Relaxed structures from a DFT study of F on O's site next to F on O's site in SiO2 (P3221)

They can include metastable forms, forms that only their symmetry keeps from distorting, and reference structures, such as a clean host or a free molecule. Many lattices were held, and may come from another functional. Learned potentials proposed many of the starting structures, and made any amorphous part.

A supercell with the defect (2 F, 46 O and 24 Si atoms), relaxed in HSE06:
72
Lattice="0 -8.5203 -5.416 0 8.5203 -5.416 9.8384 0 -5.416" pbc="T T T"
O 8.176 0.491 -13.883
F 9.577 2.62 -13.643
O 6.306 -1.19 -13.323
Si 7.228 -0.039 -12.684
Si 9.666 -4.274 -12.611
F 8.128 4.181 -12.618
Si 9.56 4.739 -12.204
O 6.338 1.157 -12.073
O 8.692 -3.153 -11.989
O 3.224 -0.665 -11.56
O 8.138 -0.641 -11.5
O 5.63 3.626 -11.483
Si 3.737 -2.017 -10.851
Si 6.167 2.236 -10.877
Si 8.623 -2.026 -10.837
Si 8.822 6.457 -10.808
O 5.173 -1.716 -10.193
O 7.582 2.486 -10.151
O 7.726 -5.982 -10.083
O 0.272 -1.602 -9.955
O 2.581 2.45 -10.009
O 5.103 1.692 -9.792
O 7.669 5.955 -9.771
O 2.72 -2.481 -9.687
O 7.609 -2.484 -9.67
Si 8.829 -6.813 -9.266
Si 6.239 6.212 -9.073
Si 6.156 -2.228 -9.024
Si 3.729 1.951 -8.994
Si 8.64 1.989 -9.041
Si 1.325 -2.23 -8.918
O 5.59 -3.584 -8.377
O 8.152 0.6 -8.398
O 5.719 4.843 -8.416
O 0.798 -3.631 -8.315
O 3.305 0.565 -8.294
O 3.797 -5.405 -7.871
O 6.248 -1.111 -7.865
O 8.761 3.105 -7.882
O 3.911 3.063 -7.84
O 1.444 -1.171 -7.717
Si 4.697 -4.248 -7.212
Si 7.265 -0.045 -7.223
Si 4.827 4.234 -7.227
Si 2.35 0.01 -7.118
O 1.695 -7.155 -6.852
O 1.419 1.201 -6.571
O 3.736 -3.143 -6.532
O 6.423 1.108 -6.483
O 3.868 5.338 -6.546
O 8.245 -0.774 -6.179
O 5.845 3.659 -6.118
O 0.709 -4.902 -5.992
O 0.635 3.692 -5.956
O 3.224 -0.615 -5.919
Si 1.312 -6.328 -5.543
Si 1.247 2.304 -5.408
Si 6.309 2.299 -5.406
Si 3.691 -2.046 -5.344
O 0.189 -7.239 -4.819
O 0.244 -1.803 -4.789
O 5.172 -1.832 -4.761
O 2.695 2.54 -4.738
O 0.232 1.724 -4.301
O 5.23 1.889 -4.302
O 2.668 -2.564 -4.193
Si 3.776 2.035 -3.652
Si 1.218 -2.197 -3.572
O 3.455 0.558 -3.085
O 0.565 -3.378 -2.697
O 1.363 -0.949 -2.569
Si 2.445 0.048 -1.943

A supercell with the defect (2 F, 46 O and 24 Si atoms), relaxed in PBEsol:
72
Lattice="0 -8.5203 -5.416 0 8.5203 -5.416 9.8384 0 -5.416" pbc="T T T"
Si 8.749 1.661 -14.58
O 8.058 0.309 -14.031
F 9.122 2.449 -13.257
O 6.244 -1.305 -13.226
Si 7.191 -0.098 -12.705
Si 9.671 -4.278 -12.63
Si 9.559 4.806 -12.216
O 6.332 1.156 -12.13
O 8.681 -3.138 -12.037
O 3.229 -0.624 -11.543
O 8.162 -0.609 -11.509
O 5.635 3.635 -11.495
Si 3.766 -1.996 -10.866
Si 8.641 -2.018 -10.859
Si 6.207 2.237 -10.909
Si 8.867 6.529 -10.794
O 5.212 -1.678 -10.209
O 7.655 2.507 -10.23
O 7.74 -6.011 -10.102
O 2.714 2.514 -10.098
O 0.328 -1.519 -9.941
O 0.307 1.436 -9.919
O 5.199 1.672 -9.763
O 7.721 5.972 -9.751
O 2.761 -2.501 -9.689
O 7.64 -2.496 -9.675
Si 8.66 1.973 -9.071
Si 6.261 6.173 -9.068
Si 6.173 -2.249 -9.031
Si 3.786 1.945 -9.016
Si 1.36 -2.232 -8.915
O 8.114 0.58 -8.453
O 5.738 4.755 -8.48
O 0.805 -3.656 -8.362
O 5.565 -3.63 -8.443
O 3.303 0.536 -8.37
O 8.762 3.075 -7.878
O 3.734 -5.408 -7.841
O 6.261 -1.176 -7.812
O 3.911 3.023 -7.806
O 1.48 -1.216 -7.661
Si 4.682 -4.245 -7.226
F 8.055 -4.085 -7.231
Si 7.254 -0.038 -7.225
Si 4.839 4.224 -7.237
Si 2.375 0.023 -7.136
O 1.533 -7.21 -6.774
O 3.744 -3.099 -6.558
O 1.431 1.238 -6.632
O 3.884 5.372 -6.596
O 6.366 1.118 -6.518
O 8.283 -0.673 -6.143
O 5.85 3.687 -6.084
O 0.718 -4.861 -5.973
O 3.275 -0.545 -5.909
O 0.582 3.714 -5.946
Si 1.331 -6.278 -5.474
Si 3.725 -2.005 -5.35
Si 1.246 2.323 -5.436
Si 6.292 2.291 -5.398
O 0.28 -1.797 -4.823
O 5.222 -1.81 -4.772
O 2.712 2.6 -4.788
O 0.28 1.686 -4.296
O 5.222 1.87 -4.266
O 2.711 -2.541 -4.183
Si 3.738 2.049 -3.655
Si 1.23 -2.225 -3.583
O 3.336 0.578 -3.094
O 0.581 -3.469 -2.762
O 1.308 -1.014 -2.507
Si 2.367 0.046 -1.91

A supercell with the defect (2 F, 46 O and 24 Si atoms), relaxed in RPBE:
72
Lattice="0 -8.5203 -5.416 0 8.5203 -5.416 9.8384 0 -5.416" pbc="T T T"
Si 8.731 1.663 -14.559
O 8.024 0.288 -14.07
O 6.239 -1.332 -13.211
F 9.042 2.396 -13.182
Si 7.18 -0.103 -12.714
Si 9.66 -4.277 -12.629
Si 9.576 4.818 -12.227
O 8.667 -3.124 -12.051
O 6.307 1.15 -12.141
O 3.214 -0.604 -11.516
O 8.18 -0.583 -11.518
O 5.638 3.644 -11.491
Si 3.764 -1.99 -10.865
Si 8.65 -2.002 -10.866
Si 6.21 2.236 -10.913
Si 8.881 6.53 -10.8
O 5.224 -1.667 -10.226
O 7.67 2.509 -10.248
O 7.748 -5.984 -10.097
O 2.735 2.534 -10.12
O 0.349 -1.512 -9.95
O 0.324 1.47 -9.853
O 7.741 5.946 -9.752
O 2.78 -2.518 -9.673
O 7.655 -2.485 -9.672
O 5.215 1.667 -9.748
Si 8.663 1.969 -9.074
Si 6.272 6.156 -9.072
Si 6.176 -2.248 -9.036
Si 3.786 1.944 -9.02
Si 1.367 -2.241 -8.911
O 5.565 -3.643 -8.465
O 8.113 0.564 -8.47
O 5.732 4.733 -8.494
O 0.804 -3.675 -8.371
O 3.293 0.523 -8.394
O 8.742 3.067 -7.866
O 3.721 -5.411 -7.832
O 6.242 -1.179 -7.804
O 3.888 3.016 -7.794
O 1.47 -1.228 -7.646
F 8.06 -4.051 -7.251
Si 4.681 -4.244 -7.232
Si 7.249 -0.037 -7.228
Si 4.824 4.225 -7.238
Si 2.372 0.022 -7.141
O 1.482 -7.216 -6.758
O 3.742 -3.087 -6.572
O 1.423 1.242 -6.641
O 3.861 5.386 -6.615
O 6.364 1.131 -6.524
O 8.289 -0.668 -6.146
O 5.832 3.702 -6.066
O 0.708 -4.841 -5.957
O 3.293 -0.525 -5.911
O 0.598 3.732 -5.94
Si 1.324 -6.263 -5.458
Si 3.742 -1.994 -5.357
Si 1.257 2.329 -5.437
Si 6.291 2.299 -5.39
O 0.3 -1.785 -4.835
O 5.25 -1.799 -4.787
O 2.734 2.605 -4.802
O 0.298 1.687 -4.284
O 2.736 -2.538 -4.179
O 5.235 1.848 -4.247
Si 1.242 -2.232 -3.589
Si 3.741 2.041 -3.649
O 3.317 0.572 -3.084
O 0.601 -3.502 -2.788
O 1.292 -1.032 -2.489
Si 2.341 0.048 -1.893

A supercell with the defect (2 F, 46 O and 24 Si atoms), relaxed in r2SCAN:
72
Lattice="0 -8.5203 -5.416 0 8.5203 -5.416 9.8384 0 -5.416" pbc="T T T"
O 8.087 0.368 -13.982
F 9.29 2.5 -13.39
O 6.261 -1.266 -13.259
Si 7.199 -0.081 -12.697
Si 9.673 -4.276 -12.623
Si 9.56 4.784 -12.206
O 6.341 1.154 -12.103
O 8.695 -3.145 -12.014
O 3.23 -0.646 -11.557
O 8.15 -0.629 -11.512
O 5.632 3.625 -11.496
Si 3.756 -2.004 -10.861
Si 8.633 -2.022 -10.852
Si 6.192 2.236 -10.897
Si 8.851 6.508 -10.795
O 5.19 -1.696 -10.193
O 7.623 2.494 -10.198
O 7.728 -6.01 -10.092
O 2.659 2.483 -10.061
O 0.259 1.372 -10.046
O 0.3 -1.553 -9.935
O 5.159 1.688 -9.777
O 7.696 5.983 -9.759
O 2.738 -2.487 -9.697
O 7.621 -2.488 -9.682
Si 8.773 -6.853 -9.204
Si 8.652 1.983 -9.06
Si 6.25 6.187 -9.067
Si 6.168 -2.241 -9.027
Si 3.765 1.95 -9.008
Si 1.348 -2.228 -8.915
O 5.736 4.79 -8.452
O 5.576 -3.607 -8.413
O 8.128 0.599 -8.425
O 0.805 -3.639 -8.337
O 3.306 0.557 -8.333
O 3.766 -5.404 -7.859
O 8.768 3.094 -7.888
O 6.27 -1.151 -7.836
O 3.916 3.045 -7.827
O 1.477 -1.195 -7.688
Si 4.69 -4.247 -7.222
F 8.081 -4.172 -7.213
Si 7.262 -0.039 -7.222
Si 4.839 4.228 -7.234
Si 2.371 0.019 -7.127
O 1.601 -7.195 -6.803
O 1.436 1.22 -6.598
O 3.891 5.359 -6.572
O 3.749 -3.119 -6.545
O 6.392 1.11 -6.5
O 8.273 -0.709 -6.158
O 5.848 3.667 -6.103
O 0.714 -4.887 -5.988
O 0.601 3.703 -5.954
O 3.258 -0.58 -5.917
Si 1.324 -6.302 -5.503
Si 1.246 2.317 -5.425
Si 6.297 2.291 -5.402
Si 3.711 -2.025 -5.348
O 0.258 -1.801 -4.802
O 5.195 -1.828 -4.759
O 2.699 2.574 -4.763
O 0.257 1.709 -4.302
O 5.219 1.883 -4.288
O 2.685 -2.547 -4.197
Si 3.752 2.046 -3.655
Si 1.222 -2.214 -3.579
O 3.383 0.577 -3.088
O 0.57 -3.427 -2.734
O 1.34 -0.989 -2.538
Si 2.402 0.046 -1.926
